Relaxed structures from a DFT study of an adlayer of EtCp on Co/Si-terminated CoSi(100)

They can include metastable forms and reference structures, such as a clean host or a free molecule. Learned potentials proposed many of the starting structures, and made any amorphous part.

A slab (C35Co48H45Si48), relaxed in rev-vdW-DF2 with the first 48 atoms held:
176
Lattice="12.4992 0 0 -3.1248 9.3744 0 0 0 27.5" pbc="T T F"
Co 0 2.219 6
Co 6.25 2.219 6
Co 3.125 5.344 6
Co 9.374 5.344 6
Co 0 8.469 6
Co 6.25 8.469 6
Si 0.983 0 6.055
Si 7.232 0 6.055
Si 4.107 3.125 6.055
Si 10.357 3.125 6.055
Si 0.983 6.25 6.055
Si 7.232 6.25 6.055
Si 4.687 0.58 6.874
Si 10.937 0.58 6.874
Co 2.468 1.562 6.929
Co 8.718 1.562 6.929
Si 1.562 3.704 6.874
Si 7.812 3.704 6.874
Co -0.657 4.687 6.929
Co 5.593 4.687 6.929
Si -1.562 6.829 6.874
Si 4.687 6.829 6.874
Co 2.468 7.812 6.929
Co 8.718 7.812 6.929
Co 4.687 2.468 8.21
Co 10.937 2.468 8.21
Co 1.562 5.593 8.21
Co 7.812 5.593 8.21
Co -1.562 8.718 8.21
Co 4.687 8.718 8.21
Si 0.58 1.562 8.264
Si 6.829 1.562 8.264
Si 3.704 4.687 8.264
Si 9.954 4.687 8.264
Si 0.58 7.812 8.264
Si 6.829 7.812 8.264
Co 5.344 0 9.138
Co 11.594 0 9.138
Si 3.125 0.983 9.084
Si 9.374 0.983 9.084
Co 2.219 3.125 9.138
Co 8.469 3.125 9.138
Si 0 4.107 9.084
Si 6.25 4.107 9.084
Co -0.906 6.25 9.138
Co 5.344 6.25 9.138
Si 3.125 7.232 9.084
Si 9.374 7.232 9.084
Co 0.015 2.22 10.417
Co 6.265 2.222 10.413
Co 3.143 5.353 10.412
Co 9.385 5.36 10.417
Co 0.013 8.461 10.413
Co 6.271 8.476 10.418
Si 4.117 3.104 10.49
Si 10.356 3.129 10.468
Si 0.989 6.261 10.489
Si 7.236 6.253 10.504
Si -2.143 9.348 10.501
Si 4.108 9.369 10.486
Si 4.686 0.535 11.35
Si 10.95 0.566 11.312
Co 2.485 1.508 11.309
Co 8.721 1.544 11.318
Si 1.581 3.705 11.269
Si 7.817 3.668 11.345
Co -0.645 4.678 11.304
Co 5.617 4.66 11.332
Si 4.696 6.826 11.308
Co 2.479 7.8 11.338
Si -1.558 6.789 11.358
Co 8.721 7.796 11.374
Co 4.719 2.436 12.586
Co 10.968 2.502 12.558
Co 1.641 5.638 12.596
Co 7.857 5.572 12.602
Co -1.526 8.673 12.605
Co 4.738 8.731 12.592
Si 3.745 4.648 12.743
Si 0.618 1.535 12.769
Si 6.814 1.51 12.784
Si 9.949 4.646 12.794
Si 0.577 7.764 12.821
Si 6.879 7.774 12.902
Co 2.225 3.089 13.334
Si 0.139 4.001 13.392
Co 5.355 6.167 13.425
Si 9.497 0.906 13.458
Co 8.48 2.959 13.542
Co 8.495 9.357 13.482
Si 3.167 0.964 13.616
Si 6.354 4.087 13.607
Co -0.859 6.038 13.575
Si 3.285 7.173 13.607
Co 2.226 9.228 13.567
Si 9.455 7.178 13.654
H 5.264 5.909 15.061
H 10.258 4.442 15.225
H -3.043 9.157 15.226
H 7.379 1.564 15.307
C 10.556 5.494 15.284
C 4.232 6.439 15.312
H 0.834 7.78 15.272
C 1.071 8.845 15.286
H 2.883 4.608 15.376
C 11.763 0.489 15.478
C 7.483 2.639 15.469
H 5.283 3.079 15.519
C 6.283 3.528 15.54
C 3.097 0.467 15.572
H 0.509 2.362 15.637
C 9.519 6.55 15.59
C 5.384 0.008 15.844
H 2.084 0.098 15.763
H 8.488 6.219 15.777
C 3.295 5.464 15.911
C -0.739 5.901 15.916
H 0.155 5.285 16.019
H 3.184 8.833 15.969
C -0.288 1.745 16.05
H 5.21 8.217 16.322
H 7.147 8.387 16.3
C 8.418 3.153 16.383
C 4.533 7.37 16.418
C 7.626 9.359 16.4
C 3.687 1.405 16.534
C 5.03 1.136 16.647
H 9.393 2.706 16.571
C 6.572 4.467 16.599
C -2.339 7.388 16.605
H 2.159 2.896 16.773
C -1.025 7.017 16.785
H 5.882 5.232 16.959
C 7.846 4.246 17.104
C 11.541 1.977 17.235
C 3.041 5.83 17.203
H 9.655 8.174 17.166
H 5.724 1.69 17.282
C 2.976 2.434 17.35
C 10.622 0.875 17.441
C 3.81 7.008 17.532
H 0.945 7.381 17.529
H 3.685 3.238 17.6
C -0.097 7.537 17.842
H 11.038 3.965 17.851
H 2.361 5.326 17.893
H 0.231 3.559 18.023
H 9.46 5.363 17.956
H -0.235 8.62 17.967
H 7.435 6.855 18.138
C -0.784 3.148 18.157
H 7.719 0.239 18.28
H 9.952 0.78 18.292
C 8.485 4.949 18.266
H 1.604 1.125 18.449
C 2.408 1.848 18.653
C 3.685 7.718 18.846
C 7.639 6.063 18.875
H 2.656 8.121 18.921
H 8.721 4.194 19.039
H -0.146 5.762 19.124
H 5.713 8.465 19.053
C 4.682 8.847 19.067
H 3.201 1.339 19.224
H 6.67 5.685 19.235
C -0.326 6.845 19.196
H 1.993 2.645 19.288
H -1.361 6.991 19.543
C 11.465 2.829 19.633
H 8.16 6.526 19.726
H 3.765 6.977 19.663
H 10.423 2.515 19.801
H -0.383 2.014 19.982
H 0.352 7.254 19.961
H 4.514 9.34 20.035
H -0.851 3.711 20.265

A slab (C42Co48H54Si48), relaxed in rev-vdW-DF2 with the first 48 atoms held:
192
Lattice="12.4992 0 0 -3.1248 9.3744 0 0 0 27.5" pbc="T T F"
Co 0 2.219 6
Co 6.25 2.219 6
Co 3.125 5.344 6
Co 9.374 5.344 6
Co 0 8.469 6
Co 6.25 8.469 6
Si 0.983 0 6.055
Si 7.232 0 6.055
Si 4.107 3.125 6.055
Si 10.357 3.125 6.055
Si 0.983 6.25 6.055
Si 7.232 6.25 6.055
Si 4.687 0.58 6.874
Si 10.937 0.58 6.874
Co 2.468 1.562 6.929
Co 8.718 1.562 6.929
Si 1.562 3.704 6.874
Si 7.812 3.704 6.874
Co -0.657 4.687 6.929
Co 5.593 4.687 6.929
Si -1.562 6.829 6.874
Si 4.687 6.829 6.874
Co 2.468 7.812 6.929
Co 8.718 7.812 6.929
Co 4.687 2.468 8.21
Co 10.937 2.468 8.21
Co 1.562 5.593 8.21
Co 7.812 5.593 8.21
Co -1.562 8.718 8.21
Co 4.687 8.718 8.21
Si 0.58 1.562 8.264
Si 6.829 1.562 8.264
Si 3.704 4.687 8.264
Si 9.954 4.687 8.264
Si 0.58 7.812 8.264
Si 6.829 7.812 8.264
Co 5.344 0 9.138
Co 11.594 0 9.138
Si 3.125 0.983 9.084
Si 9.374 0.983 9.084
Co 2.219 3.125 9.138
Co 8.469 3.125 9.138
Si 0 4.107 9.084
Si 6.25 4.107 9.084
Co -0.906 6.25 9.138
Co 5.344 6.25 9.138
Si 3.125 7.232 9.084
Si 9.374 7.232 9.084
Co 0.013 2.222 10.422
Co 6.271 2.223 10.415
Co 3.139 5.348 10.417
Co 9.397 5.356 10.414
Co 0.015 8.471 10.418
Co 6.269 8.475 10.421
Si 4.112 3.12 10.474
Si 10.362 3.109 10.494
Si 0.984 6.235 10.485
Si 7.239 6.263 10.467
Si -2.142 9.364 10.496
Si 4.115 9.362 10.491
Si 4.71 0.559 11.305
Si 10.936 0.559 11.336
Co 2.483 1.542 11.319
Co 8.726 1.54 11.344
Si 1.571 3.667 11.334
Si 7.841 3.68 11.302
Co -0.645 4.647 11.34
Co 5.594 4.674 11.304
Si -1.547 6.798 11.334
Si 4.694 6.801 11.339
Co 2.475 7.781 11.336
Co 8.738 7.795 11.351
Co 7.851 5.599 12.534
Co 4.752 2.486 12.579
Co 10.957 2.457 12.603
Co 1.588 5.559 12.579
Co -1.505 8.714 12.607
Co 4.713 8.694 12.589
Si 0.591 1.543 12.802
Si 6.857 1.493 12.791
Si 9.955 4.617 12.771
Si 3.706 4.656 12.78
Si 0.594 7.714 12.781
Si 6.833 7.779 12.802
Si 6.377 4.028 13.4
Si 3.255 0.879 13.45
Co 2.301 2.977 13.502
Co 8.435 3.026 13.537
Co -0.895 6.116 13.485
Co 5.387 6.104 13.521
Co 2.195 9.303 13.471
Co 8.512 9.303 13.474
Si 3.215 7.175 13.623
Si 9.466 7.164 13.591
Si 9.471 0.908 13.68
Si 0.138 4.006 13.652
H -1.141 5.355 15.091
H 8.595 8.684 15.066
H 2.275 2.244 15.191
H 5.168 5.268 15.16
H 8.735 5.487 15.219
H 2.575 5.589 15.287
H 1.227 8.047 15.277
H 5.994 8.502 15.305
H 7.834 2.038 15.42
H -0.319 2.442 15.447
C 1.399 9.119 15.405
C 11.079 0.136 15.529
C -1.68 6.268 15.476
C 3.219 6.445 15.531
C 9.338 6.366 15.477
C 9.602 0.072 15.596
C 8.069 3.102 15.588
C 1.763 3.172 15.579
C 0.294 3.339 15.612
C 4.681 6.187 15.591
H 3.656 9.308 15.582
C 5.795 0.236 15.927
H 10.28 3.017 15.988
H 2.434 0.092 16.229
H 5.948 3.609 16.237
C 3.49 0.366 16.256
C 9.306 3.341 16.334
C 7.019 3.725 16.411
C -1.215 6.937 16.608
C 11.536 0.663 16.738
C 2.297 3.842 16.676
C 9.012 7.056 16.697
C 0.041 4.093 16.822
C 5.155 6.723 16.787
C 2.918 7.109 16.784
C 9.268 0.565 16.916
H 3.361 3.915 16.904
H -0.169 7.049 16.886
H 0.084 0.823 16.995
C 5.532 1.077 16.989
H 6.191 6.68 17.111
H 8.006 7.265 17.054
H 1.926 7.384 17.13
C 4.119 1.097 17.246
H -0.943 4.351 17.199
H 8.261 0.649 17.317
C -2.326 7.394 17.377
C 9.013 4.013 17.49
C 1.231 4.388 17.465
C 4.066 7.265 17.541
C 10.427 0.871 17.616
H 6.273 1.613 17.58
C 7.582 4.215 17.567
H 9.72 4.341 18.255
H 2.442 1.726 18.423
C 3.537 1.644 18.509
H 5.806 4.827 18.576
H 1.275 6.195 18.619
H 3.914 2.665 18.68
C -2.279 8.067 18.715
H -1.591 8.929 18.676
H 4.034 9.028 18.732
C 6.878 4.699 18.795
C 1.3 5.104 18.789
C 4.07 7.934 18.887
H 9.22 8.472 18.938
H -0.716 2.996 18.976
C 10.455 1.274 19.065
H 7.263 5.694 19.084
H 3.449 4.957 19.152
H 9.543 1.86 19.272
H 0.373 4.88 19.342
H 6.2 7.788 19.322
H 0.114 1.485 19.369
H 3.115 7.698 19.391
C 11.684 2.053 19.527
H 0.458 9.12 19.602
H 10.364 0.361 19.683
C 3.915 0.787 19.729
C 2.499 4.781 19.679
H -0.838 6.739 19.688
H 6.658 2.745 19.752
C 5.235 7.599 19.814
H 5.006 0.769 19.872
H 9.963 6.277 19.936
C -1.85 7.134 19.855
H 2.478 3.735 20.014
C 7.047 3.748 19.989
H 5.214 6.544 20.122
H 8.108 3.637 20.262
H 3.458 1.185 20.649
H 11.614 2.284 20.601
H 2.493 5.42 20.575
H 5.194 8.218 20.722
H -1.852 7.666 20.819
H 6.509 4.122 20.874

A slab (C42Co48H54Si48), relaxed in rev-vdW-DF2 with the first 48 atoms held:
192
Lattice="12.4992 0 0 -3.1248 9.3744 0 0 0 27.5" pbc="T T F"
Co 0 2.219 6
Co 6.25 2.219 6
Co 3.125 5.344 6
Co 9.374 5.344 6
Co 0 8.469 6
Co 6.25 8.469 6
Si 0.983 0 6.055
Si 7.232 0 6.055
Si 4.107 3.125 6.055
Si 10.357 3.125 6.055
Si 0.983 6.25 6.055
Si 7.232 6.25 6.055
Si 4.687 0.58 6.874
Si 10.937 0.58 6.874
Co 2.468 1.562 6.929
Co 8.718 1.562 6.929
Si 1.562 3.704 6.874
Si 7.812 3.704 6.874
Co -0.657 4.687 6.929
Co 5.593 4.687 6.929
Si -1.562 6.829 6.874
Si 4.687 6.829 6.874
Co 2.468 7.812 6.929
Co 8.718 7.812 6.929
Co 4.687 2.468 8.21
Co 10.937 2.468 8.21
Co 1.562 5.593 8.21
Co 7.812 5.593 8.21
Co -1.562 8.718 8.21
Co 4.687 8.718 8.21
Si 0.58 1.562 8.264
Si 6.829 1.562 8.264
Si 3.704 4.687 8.264
Si 9.954 4.687 8.264
Si 0.58 7.812 8.264
Si 6.829 7.812 8.264
Co 5.344 0 9.138
Co 11.594 0 9.138
Si 3.125 0.983 9.084
Si 9.374 0.983 9.084
Co 2.219 3.125 9.138
Co 8.469 3.125 9.138
Si 0 4.107 9.084
Si 6.25 4.107 9.084
Co -0.906 6.25 9.138
Co 5.344 6.25 9.138
Si 3.125 7.232 9.084
Si 9.374 7.232 9.084
Co 0.009 2.222 10.42
Co 6.273 2.222 10.418
Co 3.135 5.346 10.412
Co 9.394 5.345 10.418
Co 0.012 8.466 10.417
Co 6.269 8.488 10.417
Si 7.239 -0.001 10.494
Si 4.11 3.109 10.478
Si 10.361 3.112 10.5
Si 0.978 6.233 10.49
Si 7.243 6.259 10.468
Si -2.142 9.361 10.494
Si 4.703 0.549 11.302
Si 10.943 0.562 11.338
Co 2.486 1.522 11.331
Si 1.571 3.664 11.329
Si 7.834 3.697 11.312
Co -0.642 4.646 11.344
Co 5.6 4.674 11.29
Si -1.561 6.799 11.338
Si 4.697 6.799 11.322
Co 2.484 7.769 11.329
Co 8.73 7.797 11.321
Co 8.723 1.558 11.366
Co 4.74 2.459 12.577
Co 10.964 2.467 12.62
Co 1.6 5.568 12.582
Co 7.855 5.629 12.564
Co -1.525 8.712 12.597
Co 4.735 8.695 12.582
Si 0.583 1.521 12.788
Si 6.86 1.508 12.818
Si 3.711 4.632 12.761
Si 9.949 4.649 12.772
Si 0.586 7.742 12.788
Si 6.839 7.765 12.778
Si 6.346 4.043 13.401
Co 2.27 9.256 13.415
Co 2.289 2.974 13.469
Co 8.422 3.077 13.548
Co -0.887 6.116 13.485
Co 5.362 6.099 13.508
Co 8.46 9.289 13.504
Si 3.277 0.861 13.568
Si 9.463 0.935 13.624
Si 0.159 4.008 13.647
Si 3.253 7.136 13.571
Si 9.479 7.216 13.663
H -1.16 5.288 15.028
H 2.252 8.624 15.038
H 2.181 2.161 15.102
H 8.053 2.309 15.195
H 4.668 4.838 15.302
H 7.443 7.824 15.316
C 7.517 8.917 15.29
C 4.838 0.194 15.368
H 8.792 5.632 15.373
H 2.284 5.837 15.392
C -1.561 6.265 15.442
H -0.356 8.671 15.4
H -0.335 2.479 15.505
C 1.772 3.124 15.511
C 4.54 5.907 15.496
H 5.256 9.014 15.48
C 9.312 0.208 15.58
C 0.32 3.35 15.648
C 8.225 3.321 15.647
C 3.16 6.453 15.612
C 9.478 6.456 15.613
C 3.4 0.144 15.673
H 10.441 3.339 15.936
C 11.564 0.163 16.213
H -2.985 9.372 16.218
C 5.445 0.969 16.375
H 6.506 1.204 16.437
C 9.467 3.542 16.36
H 6.111 3.66 16.359
C 7.18 3.786 16.53
C 5.295 6.528 16.523
C 2.406 3.746 16.581
C -0.928 6.827 16.556
H 6.353 6.338 16.7
H 0.149 6.862 16.715
C 9.514 0.978 16.768
H 3.479 3.763 16.759
C 3.168 7.298 16.761
C 3.227 0.842 16.901
C 0.182 4.115 16.871
C 9.339 7.067 16.913
C 10.876 0.951 17.14
H 2.298 7.796 17.187
C 4.472 1.333 17.334
H -0.757 4.426 17.313
C 4.464 7.363 17.298
H 2.286 0.946 17.439
H 8.719 1.408 17.374
C 1.43 4.344 17.429
H 8.393 7.252 17.418
C -1.902 7.298 17.472
C 9.18 4.132 17.578
C 7.756 4.27 17.702
H 0.059 1.527 18.321
H 9.897 4.475 18.323
C 11.458 1.559 18.378
H 11.177 2.62 18.439
C 4.859 8.125 18.529
H 4.472 9.157 18.462
C 4.751 2.035 18.628
H 5.956 8.205 18.571
H 5.824 2.275 18.671
H 4.216 3.003 18.665
C 1.706 5.02 18.739
H 5.963 4.724 18.768
H 2.777 5.266 18.8
H 1.164 5.983 18.788
C -1.609 7.869 18.829
C 7.052 4.82 18.906
H -0.53 8.083 18.903
H -2.122 8.84 18.948
H 7.246 5.909 18.99
H 8.088 9.161 19.649
C 10.972 0.861 19.657
H 9.882 0.962 19.768
H 3.239 7.46 19.84
C 4.339 7.498 19.831
H 4.891 0.251 19.878
H 3.275 0.991 19.862
C 4.353 1.212 19.86
H 1.84 3.2 19.94
H 0.226 3.942 19.936
C 1.304 4.162 19.948
H -1.497 5.982 19.927
H 9.389 6.728 19.939
H 4.712 6.47 19.955
C -2.032 6.944 19.979
H 7.278 3.075 20.202
C 7.477 4.157 20.222
H 8.554 4.289 20.403
H 11.444 1.309 20.546
H 4.664 8.088 20.701
H 4.588 1.754 20.789
H 1.537 4.676 20.893
H -1.812 7.402 20.955
H 6.937 4.59 21.079

A slab (C42Co48H54Si48), relaxed in rev-vdW-DF2 with the first 48 atoms held:
192
Lattice="12.4992 0 0 -3.1248 9.3744 0 0 0 27.5" pbc="T T F"
Co 0 2.219 6
Co 6.25 2.219 6
Co 3.125 5.344 6
Co 9.374 5.344 6
Co 0 8.469 6
Co 6.25 8.469 6
Si 0.983 0 6.055
Si 7.232 0 6.055
Si 4.107 3.125 6.055
Si 10.357 3.125 6.055
Si 0.983 6.25 6.055
Si 7.232 6.25 6.055
Si 4.687 0.58 6.874
Si 10.937 0.58 6.874
Co 2.468 1.562 6.929
Co 8.718 1.562 6.929
Si 1.562 3.704 6.874
Si 7.812 3.704 6.874
Co -0.657 4.687 6.929
Co 5.593 4.687 6.929
Si -1.562 6.829 6.874
Si 4.687 6.829 6.874
Co 2.468 7.812 6.929
Co 8.718 7.812 6.929
Co 4.687 2.468 8.21
Co 10.937 2.468 8.21
Co 1.562 5.593 8.21
Co 7.812 5.593 8.21
Co -1.562 8.718 8.21
Co 4.687 8.718 8.21
Si 0.58 1.562 8.264
Si 6.829 1.562 8.264
Si 3.704 4.687 8.264
Si 9.954 4.687 8.264
Si 0.58 7.812 8.264
Si 6.829 7.812 8.264
Co 5.344 0 9.138
Co 11.594 0 9.138
Si 3.125 0.983 9.084
Si 9.374 0.983 9.084
Co 2.219 3.125 9.138
Co 8.469 3.125 9.138
Si 0 4.107 9.084
Si 6.25 4.107 9.084
Co -0.906 6.25 9.138
Co 5.344 6.25 9.138
Si 3.125 7.232 9.084
Si 9.374 7.232 9.084
Co 0.013 2.222 10.422
Co 6.271 2.223 10.415
Co 3.139 5.348 10.417
Co 9.397 5.356 10.414
Co 0.015 8.471 10.418
Co 6.269 8.475 10.421
Si 4.112 3.12 10.474
Si 10.362 3.109 10.494
Si 0.984 6.236 10.485
Si 7.239 6.263 10.467
Si -2.142 9.364 10.496
Si 4.115 9.362 10.491
Si 4.71 0.559 11.304
Si 10.936 0.559 11.336
Co 2.483 1.542 11.319
Co 8.725 1.54 11.344
Si 1.571 3.667 11.334
Si 7.841 3.68 11.302
Co -0.645 4.647 11.34
Co 5.593 4.674 11.304
Si -1.547 6.798 11.334
Si 4.694 6.801 11.339
Co 2.475 7.781 11.336
Co 8.738 7.795 11.351
Co 7.851 5.6 12.534
Co 4.751 2.486 12.579
Co 10.956 2.457 12.602
Co 1.588 5.56 12.579
Co -1.506 8.714 12.607
Co 4.712 8.694 12.589
Si 0.591 1.544 12.801
Si 6.856 1.493 12.791
Si 9.955 4.617 12.772
Si 3.705 4.656 12.78
Si 0.594 7.714 12.781
Si 6.832 7.78 12.802
Si 3.254 0.88 13.45
Si 6.376 4.028 13.4
Co 2.3 2.977 13.502
Co 8.435 3.026 13.537
Co -0.896 6.116 13.485
Co 5.387 6.104 13.521
Co 2.195 9.303 13.471
Co 8.512 9.303 13.474
Si 3.214 7.174 13.623
Si 9.465 7.165 13.591
Si 9.47 0.908 13.68
Si 0.137 4.007 13.652
H -1.143 5.356 15.092
H 8.599 8.69 15.066
H 2.273 2.243 15.192
H 5.168 5.27 15.16
H 8.732 5.491 15.222
H 2.575 5.586 15.285
H 1.226 8.049 15.276
H 5.999 8.499 15.302
H 7.833 2.036 15.421
H -0.322 2.443 15.445
C 1.4 9.121 15.406
C 11.08 0.139 15.529
C -1.681 6.271 15.476
C 3.216 6.443 15.53
C 9.337 6.368 15.479
C 9.602 0.07 15.594
C 8.066 3.101 15.588
C 1.761 3.171 15.579
C 0.291 3.34 15.611
C 4.679 6.188 15.591
H 3.656 9.305 15.582
C 5.796 0.235 15.928
H 10.277 3.018 15.991
H 2.435 0.097 16.23
H 5.943 3.606 16.233
C 3.491 0.369 16.258
C 9.301 3.342 16.335
C 7.014 3.724 16.409
C -1.214 6.942 16.606
C 11.533 0.665 16.739
C 2.293 3.84 16.678
C 9.013 7.062 16.698
C 0.037 4.093 16.82
C 5.152 6.726 16.787
C 2.913 7.106 16.783
C 9.265 0.56 16.915
H 3.357 3.912 16.908
H -0.168 7.054 16.883
H 0.08 0.829 16.998
C 5.535 1.077 16.99
H 6.188 6.686 17.11
H 8.008 7.271 17.055
H 1.921 7.379 17.129
C 4.122 1.099 17.247
H -0.947 4.352 17.195
H 8.258 0.641 17.314
C -2.325 7.402 17.375
C 9.006 4.016 17.49
C 1.226 4.387 17.466
C 4.062 7.264 17.541
C 10.421 0.869 17.616
H 6.276 1.611 17.582
C 7.574 4.217 17.564
H 9.711 4.347 18.255
H 2.446 1.73 18.426
C 3.541 1.647 18.511
H 5.797 4.834 18.569
H 1.271 6.193 18.621
H 3.92 2.667 18.682
C -2.275 8.08 18.711
H -1.582 8.938 18.669
H 4.026 9.028 18.731
C 6.869 4.702 18.79
C 1.294 5.102 18.79
C 4.063 7.934 18.887
H 9.227 8.491 18.932
H -0.797 3.041 18.993
C 10.448 1.263 19.068
H 7.256 5.696 19.08
H 3.442 4.953 19.157
H 0.102 1.557 19.338
H 9.518 1.813 19.289
H 0.365 4.879 19.341
H 6.194 7.792 19.321
H 3.11 7.696 19.39
C 11.652 2.083 19.525
H 0.459 9.123 19.605
H 10.398 0.343 19.68
C 3.919 0.79 19.731
H 6.639 2.75 19.748
C 2.491 4.777 19.682
H -0.842 6.747 19.687
C 5.229 7.602 19.813
H 5.01 0.77 19.873
H 9.957 6.296 19.938
C -1.851 7.149 19.854
H 2.468 3.73 20.015
C 7.033 3.751 19.985
H 5.21 6.548 20.124
H 8.093 3.636 20.258
H 11.592 2.288 20.605
H 2.484 5.415 20.579
H 3.464 1.189 20.651
H 5.189 8.223 20.721
H -1.849 7.684 20.816
H 6.495 4.128 20.869

A slab (C42Co48H54Si48), relaxed in rev-vdW-DF2 with the first 48 atoms held:
192
Lattice="12.4992 0 0 -3.1248 9.3744 0 0 0 27.5" pbc="T T F"
Co 0 2.219 6
Co 6.25 2.219 6
Co 3.125 5.344 6
Co 9.374 5.344 6
Co 0 8.469 6
Co 6.25 8.469 6
Si 0.983 0 6.055
Si 7.232 0 6.055
Si 4.107 3.125 6.055
Si 10.357 3.125 6.055
Si 0.983 6.25 6.055
Si 7.232 6.25 6.055
Si 4.687 0.58 6.874
Si 10.937 0.58 6.874
Co 2.468 1.562 6.929
Co 8.718 1.562 6.929
Si 1.562 3.704 6.874
Si 7.812 3.704 6.874
Co -0.657 4.687 6.929
Co 5.593 4.687 6.929
Si -1.562 6.829 6.874
Si 4.687 6.829 6.874
Co 2.468 7.812 6.929
Co 8.718 7.812 6.929
Co 4.687 2.468 8.21
Co 10.937 2.468 8.21
Co 1.562 5.593 8.21
Co 7.812 5.593 8.21
Co -1.562 8.718 8.21
Co 4.687 8.718 8.21
Si 0.58 1.562 8.264
Si 6.829 1.562 8.264
Si 3.704 4.687 8.264
Si 9.954 4.687 8.264
Si 0.58 7.812 8.264
Si 6.829 7.812 8.264
Co 5.344 0 9.138
Co 11.594 0 9.138
Si 3.125 0.983 9.084
Si 9.374 0.983 9.084
Co 2.219 3.125 9.138
Co 8.469 3.125 9.138
Si 0 4.107 9.084
Si 6.25 4.107 9.084
Co -0.906 6.25 9.138
Co 5.344 6.25 9.138
Si 3.125 7.232 9.084
Si 9.374 7.232 9.084
Co 0.01 2.221 10.42
Co 6.274 2.224 10.418
Co 3.138 5.348 10.414
Co 9.397 5.353 10.417
Co 0.016 8.469 10.417
Co 6.265 8.484 10.424
Si 4.11 3.109 10.48
Si 10.362 3.113 10.495
Si 0.983 6.237 10.485
Si 7.24 6.261 10.465
Si -2.141 9.363 10.491
Si 4.114 9.372 10.499
Si 4.705 0.552 11.304
Si 10.935 0.564 11.334
Co 2.489 1.522 11.33
Si 1.569 3.663 11.325
Si 7.84 3.686 11.31
Co -0.644 4.654 11.337
Co 5.597 4.672 11.297
Si -1.543 6.798 11.333
Si 4.698 6.801 11.331
Co 2.483 7.77 11.334
Co 8.731 7.791 11.338
Co 8.725 1.554 11.363
Co 7.849 5.609 12.543
Co 4.743 2.461 12.581
Co 10.965 2.473 12.608
Co 1.595 5.565 12.573
Co -1.517 8.708 12.589
Co 4.727 8.695 12.594
Si 0.583 1.524 12.785
Si 6.875 1.504 12.832
Si 3.703 4.633 12.757
Si 9.958 4.638 12.774
Si 0.592 7.742 12.799
Si 6.824 7.769 12.794
Si 6.362 4.026 13.401
Co 2.266 9.267 13.415
Co 2.283 2.973 13.462
Co -0.88 6.118 13.494
Co 5.368 6.09 13.51
Co 8.489 9.284 13.46
Si 3.28 0.863 13.575
Co 8.437 3.069 13.56
Si 0.151 4.018 13.644
Si 3.237 7.146 13.594
Si 9.49 7.17 13.593
Si 9.486 0.958 13.676
H 8.295 8.462 15.015
H 2.253 8.642 15.04
H 2.123 2.145 15.064
H -1.168 5.311 15.099
H 4.942 5.117 15.162
H 7.994 2.238 15.336
H 8.739 5.591 15.269
C 11.025 0.056 15.441
C 4.829 0.205 15.37
H 2.376 5.723 15.355
H -0.36 8.665 15.422
H -0.387 2.522 15.484
C 1.741 3.125 15.468
C 4.579 6.1 15.535
C -1.637 6.258 15.49
C 9.389 6.444 15.507
H 5.767 8.776 15.457
C 3.143 6.473 15.568
C 3.394 0.142 15.688
C 9.571 0.243 15.651
C 8.154 3.284 15.667
C 0.297 3.364 15.651
H 10.366 3.293 16.027
H 6.022 3.69 16.324
C 5.441 0.987 16.367
H 6.502 1.218 16.421
C 9.383 3.558 16.393
C 11.686 0.602 16.546
C 2.412 3.726 16.53
C 7.089 3.834 16.499
C 5.2 6.746 16.604
C -1.12 6.861 16.639
H 0.268 0.626 16.675
H 3.492 3.755 16.659
C 2.995 7.289 16.747
H 6.263 6.684 16.823
C 9.122 7.117 16.754
C 3.231 0.847 16.914
C 9.465 0.898 16.937
C 0.195 4.087 16.899
H -0.065 6.884 16.906
H 2.05 7.678 17.125
H 8.134 7.34 17.151
C 4.476 1.349 17.333
H 8.531 1.149 17.436
C 1.464 4.295 17.426
H -0.735 4.377 17.378
C -2.19 7.365 17.434
C 4.231 7.459 17.367
H 2.298 0.957 17.462
C 10.736 1.071 17.489
C 9.076 4.229 17.555
C 7.644 4.384 17.643
H 9.782 4.617 18.29
C 4.758 2.076 18.613
H 4.242 3.054 18.618
C 4.495 8.207 18.641
H 4.004 9.196 18.59
H 5.835 2.3 18.66
C 1.802 4.927 18.743
H 5.846 4.882 18.685
H 5.574 8.4 18.721
H -2.029 9.08 18.717
C 11.071 1.671 18.821
H 10.918 2.762 18.768
C 6.934 4.982 18.822
H 2.892 5.074 18.796
H 1.359 5.934 18.801
C -2.103 7.98 18.801
H 7.133 6.072 18.871
H -0.354 1.525 19.02
H 0.028 7.735 19.185
H 9.441 7.795 19.325
C -0.936 7.47 19.646
H 3.254 1.077 19.849
H 9.17 1.311 19.835
H -0.973 6.375 19.753
H 4.863 0.331 19.922
C 4.333 1.294 19.862
H 1.766 3.097 19.936
H 2.925 7.351 19.907
C 4.015 7.494 19.912
C 10.244 1.125 19.989
H 0.235 3.997 19.951
C 1.33 4.108 19.95
H 4.484 6.503 20.014
H 10.387 0.04 20.108
H 7.169 3.284 20.184
C 7.357 4.368 20.164
H 8.432 4.518 20.347
H -0.953 7.913 20.652
H 4.551 1.864 20.777
H 4.274 8.086 20.804
H 10.535 1.612 20.932
H 1.623 4.594 20.894
H 6.807 4.827 20.999
